Relaxed structures from a DFT study of these cases:
- Ta (Im-3m)
- pseudomorphic Ta on Pt(110)

They can include metastable forms and reference structures, such as a clean host or a free molecule. Learned potentials proposed many of the starting structures, and made any amorphous part.

Whole layers (Pt11Ta, net moment 1 μB), relaxed in r2SCAN+rVV10 with the first 3 atoms held:
12
Lattice="2.7759 0 0 0 3.9257 0 0 0 35.9" pbc="T T F"
Pt 0 0 2
Pt 1.388 1.963 3.388
Pt 0 0 4.776
Pt 1.388 1.963 6.179
Pt 0 0 7.559
Pt 1.388 1.963 8.953
Pt 0 0 10.349
Pt 1.388 1.963 11.749
Pt 0 0 13.144
Pt 1.388 1.963 14.567
Pt 0 0 16.077
Ta 1.388 1.963 17.19

Whole layers (Pt11Ta, net moment 0.5 μB), relaxed in PBEsol with the first 3 atoms held:
12
Lattice="2.7707 0 0 0 3.9184 0 0 0 35.8332" pbc="T T F"
Pt 0 0 1.996
Pt 1.385 1.959 3.382
Pt 0 0 4.767
Pt 1.385 1.959 6.16
Pt 0 0 7.54
Pt 1.385 1.959 8.928
Pt 0 0 10.32
Pt 1.385 1.959 11.716
Pt 0 0 13.105
Pt 1.385 1.959 14.521
Pt 0 0 16.029
Ta 1.385 1.959 17.141

Whole layers (Pt11Ta, net moment 0.5 μB), relaxed in rev-vdW-DF2 with the first 3 atoms held:
12
Lattice="2.7964 0 0 0 3.9547 0 0 0 36.1653" pbc="T T F"
Pt 0 0 2.015
Pt 1.398 1.977 3.413
Pt 0 0 4.811
Pt 1.399 1.977 6.219
Pt 0.001 0 7.612
Pt 1.399 1.977 9.013
Pt 0.002 0 10.418
Pt 1.4 1.977 11.828
Pt 0.002 0 13.23
Pt 1.4 1.977 14.659
Pt 0.002 0 16.189
Ta 1.4 1.977 17.289

Whole layers (Pt11Ta, net moment 0.6 μB), relaxed in RPBE with the first 3 atoms held:
12
Lattice="2.8235 0 0 0 3.993 0 0 0 36.5153" pbc="T T F"
Pt 0 0 2.034
Pt 1.412 1.997 3.446
Pt 0 0 4.858
Pt 1.412 1.997 6.281
Pt 2.823 0 7.686
Pt 1.411 1.997 9.101
Pt 2.822 0 10.521
Pt 1.41 1.997 11.946
Pt 2.822 0 13.36
Pt 1.41 1.997 14.815
Pt 2.822 0 16.36
Ta 1.41 1.997 17.453

Whole layers (Pt11Ta2), relaxed in PBEsol with the first 3 atoms held:
13
Lattice="2.7707 0 0 0 3.9184 0 0 0 35.8332" pbc="T T F"
Pt 0 0 1.996
Pt 1.385 1.959 3.382
Pt 0 0 4.767
Pt 1.386 1.959 6.16
Pt 0.002 0 7.539
Pt 1.388 1.959 8.924
Pt 0.003 0 10.32
Pt 1.389 1.959 11.703
Pt 0.004 0 13.117
Pt 1.39 1.959 14.514
Pt 0.005 0 15.991
Ta 1.39 1.959 17.263
Ta 0.005 0 18.863

Whole layers (Pt11Ta2), relaxed in rev-vdW-DF2 with the first 3 atoms held:
13
Lattice="2.7964 0 0 0 3.9547 0 0 0 36.1653" pbc="T T F"
Pt 0 0 2.015
Pt 1.398 1.977 3.413
Pt 0 0 4.811
Pt 1.399 1.977 6.22
Pt 0.002 0 7.611
Pt 1.401 1.977 9.009
Pt 0.004 0 10.418
Pt 1.403 1.977 11.814
Pt 0.005 0 13.243
Pt 1.403 1.977 14.654
Pt 0.005 0 16.147
Ta 1.403 1.977 17.419
Ta 0.005 0 19.025

Whole layers (Pt11Ta2, net moment 0.3 μB), relaxed in RPBE with the first 3 atoms held:
13
Lattice="2.8235 0 0 0 3.993 0 0 0 36.5153" pbc="T T F"
Pt 0 0 2.034
Pt 1.412 1.997 3.446
Pt 0 0 4.858
Pt 1.412 1.997 6.282
Pt 0 0 7.684
Pt 1.412 1.997 9.097
Pt 0.001 0 10.521
Pt 1.413 1.997 11.93
Pt 0.001 0 13.374
Pt 1.413 1.997 14.801
Pt 0.001 0 16.312
Ta 1.413 1.997 17.591
Ta 0.001 0 19.208

Whole layers (Pt11Ta2, net moment 2.3 μB), relaxed in r2SCAN+rVV10 with the first 3 atoms held:
13
Lattice="2.7759 0 0 0 3.9257 0 0 0 35.9" pbc="T T F"
Pt 0 0 2
Pt 1.388 1.963 3.388
Pt 0 0 4.776
Pt 1.388 1.963 6.18
Pt 0 0 7.558
Pt 1.388 1.963 8.949
Pt 0 0 10.349
Pt 1.388 1.963 11.735
Pt 0.001 0 13.156
Pt 1.389 1.963 14.556
Pt 0.001 0 16.04
Ta 1.388 1.963 17.312
Ta 0 0 18.931

Whole layers (Pt11Ta3, net moment 1.6 μB), relaxed in r2SCAN+rVV10 with the first 3 atoms held:
14
Lattice="2.7759 0 0 0 3.9257 0 0 0 35.9" pbc="T T F"
Pt 0 0 2
Pt 1.388 1.963 3.388
Pt 0 0 4.776
Pt 1.386 1.963 6.18
Pt 2.772 0.001 7.559
Pt 1.381 1.964 8.95
Pt 2.768 0.001 10.351
Pt 1.378 1.964 11.737
Pt 2.766 0.002 13.158
Pt 1.379 1.965 14.559
Pt 2.768 0.002 16.062
Ta 1.38 1.965 17.291
Ta 2.768 0.002 18.998
Ta 1.38 1.965 20.472

Whole layers (Pt11Ta3), relaxed in PBEsol with the first 3 atoms held:
14
Lattice="2.7707 0 0 0 3.9184 0 0 0 35.8332" pbc="T T F"
Pt 0 0 1.996
Pt 1.385 1.959 3.382
Pt 0 0 4.767
Pt 1.382 1.959 6.16
Pt 2.765 0 7.54
Pt 1.377 1.959 8.925
Pt 2.759 0 10.322
Pt 1.372 1.96 11.705
Pt 2.756 0 13.119
Pt 1.37 1.96 14.518
Pt 2.755 0.001 16.019
Ta 1.369 1.96 17.24
Ta 2.755 0 18.945
Ta 1.369 1.96 20.391

Whole layers (Pt11Ta3), relaxed in rev-vdW-DF2 with the first 3 atoms held:
14
Lattice="2.7964 0 0 0 3.9547 0 0 0 36.1653" pbc="T T F"
Pt 0 0 2.015
Pt 1.398 1.977 3.413
Pt 0 0 4.811
Pt 1.402 1.977 6.219
Pt 0.007 0 7.61
Pt 1.409 1.977 9.008
Pt 0.013 0 10.418
Pt 1.414 1.977 11.814
Pt 0.017 0 13.242
Pt 1.415 1.977 14.657
Pt 0.017 0 16.175
Ta 1.415 1.977 17.391
Ta 0.016 0 19.107
Ta 1.414 1.977 20.549

Whole layers (Pt11Ta3, net moment 0.2 μB), relaxed in RPBE with the first 3 atoms held:
14
Lattice="2.8235 0 0 0 3.993 0 0 0 36.5153" pbc="T T F"
Pt 0 0 2.034
Pt 1.412 1.997 3.446
Pt 0 0 4.858
Pt 1.412 1.997 6.281
Pt 0.001 0 7.684
Pt 1.413 1.997 9.096
Pt 0.002 0 10.521
Pt 1.414 1.997 11.929
Pt 0.002 0 13.372
Pt 1.414 1.997 14.803
Pt 0.002 0 16.338
Ta 1.414 1.997 17.559
Ta 0.002 0 19.296
Ta 1.414 1.997 20.748

Whole layers (Pt11Ta3, net moment 2.7 μB), relaxed in r2SCAN+rVV10 with the first 3 atoms held:
14
Lattice="2.7759 0 0 0 3.9257 0 0 0 35.9" pbc="T T F"
Pt 0 0 2
Pt 1.388 1.963 3.388
Pt 0 0 4.776
Pt 1.388 1.962 6.179
Pt 0 3.925 7.559
Pt 1.388 1.962 8.949
Pt 0 3.924 10.351
Pt 1.388 1.961 11.737
Pt 0 3.923 13.154
Pt 1.388 1.96 14.554
Pt 0 3.923 16.083
Ta 1.388 1.961 17.236
Ta 1.388 3.923 19.044
Ta 1.388 1.961 20.767

Whole layers (Pt11Ta3, net moment 1.2 μB), relaxed in r2SCAN+rVV10 with the first 3 atoms held:
14
Lattice="2.7759 0 0 0 3.9257 0 0 0 35.9" pbc="T T F"
Pt 0 0 2
Pt 1.388 1.963 3.388
Pt 0 0 4.776
Pt 1.388 1.963 6.177
Pt 0 0.001 7.552
Pt 1.388 1.964 8.949
Pt 0 0.002 10.333
Pt 1.388 1.965 11.727
Pt 0 0.003 13.115
Pt 1.388 1.966 14.547
Pt 0 0.003 15.878
Ta 0 1.966 17.454
Ta 1.388 0.003 18.875
Ta 1.388 1.966 20.636

Whole layers (Pt11Ta3, net moment 2.3 μB), relaxed in r2SCAN+rVV10 with the first 3 atoms held:
14
Lattice="2.7759 0 0 0 3.9257 0 0 0 35.9" pbc="T T F"
Pt 0 0 2
Pt 1.388 1.963 3.388
Pt 0 0 4.776
Pt 1.388 1.963 6.182
Pt 0 0 7.553
Pt 1.388 1.963 8.955
Pt 0 0 10.34
Pt 1.388 1.963 11.738
Pt 0 0 13.128
Pt 1.388 1.963 14.563
Pt 0 0 15.907
Ta 0 1.963 17.453
Ta 0 0 19.297
Ta 1.388 1.963 20.659

Whole layers (Pt11Ta3, net moment 2.4 μB), relaxed in r2SCAN+rVV10 with the first 3 atoms held:
14
Lattice="2.7759 0 0 0 3.9257 0 0 0 35.9" pbc="T T F"
Pt 0 0 2
Pt 1.388 1.963 3.388
Pt 0 0 4.776
Pt 1.389 1.963 6.18
Pt 0.001 0 7.559
Pt 1.39 1.963 8.949
Pt 0.002 0 10.351
Pt 1.39 1.963 11.737
Pt 0.003 0 13.158
Pt 1.391 1.963 14.56
Pt 0.003 0 16.063
Ta 1.391 1.963 17.291
Ta 0.003 0 18.999
Ta 1.391 1.963 20.473

Whole layers (Pt11Ta, net moment 0.9 μB), relaxed in r2SCAN+rVV10 with the first 3 atoms held:
12
Lattice="2.7759 0 0 0 3.9257 0 0 0 35.9" pbc="T T F"
Pt 0 0 2
Pt 1.388 1.963 3.388
Pt 0 0 4.776
Pt 1.389 1.963 6.179
Pt 0.002 0.001 7.546
Pt 1.391 1.964 8.959
Pt 0.004 0.001 10.332
Pt 1.393 1.964 11.731
Pt 0.006 0.001 13.159
Pt 1.394 1.964 14.54
Ta 0.007 0.001 15.913
Pt 1.394 1.964 17.332

Whole layers (Pt11Ta), relaxed in PBEsol with the first 3 atoms held:
12
Lattice="2.7707 0 0 0 3.9184 0 0 0 35.8332" pbc="T T F"
Pt 0 0 1.996
Pt 1.385 1.959 3.382
Pt 0 0 4.767
Pt 1.385 1.959 6.163
Pt 0 0 7.53
Pt 1.386 1.959 8.937
Pt 0.001 0 10.308
Pt 1.387 1.959 11.704
Pt 0.002 0 13.124
Pt 1.387 1.959 14.502
Ta 0.001 0 15.877
Pt 1.386 1.959 17.276

Whole layers (Pt11Ta), relaxed in rev-vdW-DF2 with the first 3 atoms held:
12
Lattice="2.7964 0 0 0 3.9547 0 0 0 36.1653" pbc="T T F"
Pt 0 0 2.015
Pt 1.398 1.977 3.413
Pt 0 0 4.811
Pt 1.398 1.977 6.223
Pt 2.795 0 7.601
Pt 1.397 1.977 9.022
Pt 2.795 0 10.406
Pt 1.396 1.977 11.815
Pt 2.794 0 13.252
Pt 1.395 1.977 14.643
Ta 2.794 0 16.013
Pt 1.395 1.977 17.435

Whole layers (Pt11Ta), relaxed in RPBE with the first 3 atoms held:
12
Lattice="2.8235 0 0 0 3.993 0 0 0 36.5153" pbc="T T F"
Pt 0 0 2.034
Pt 1.412 1.997 3.446
Pt 0 0 4.858
Pt 1.412 1.996 6.285
Pt 0 0 7.674
Pt 1.411 1.996 9.111
Pt 2.823 0 10.509
Pt 1.411 1.996 11.931
Pt 2.823 3.993 13.387
Pt 1.412 1.996 14.79
Ta 0.001 0 16.165
Pt 1.412 1.996 17.609
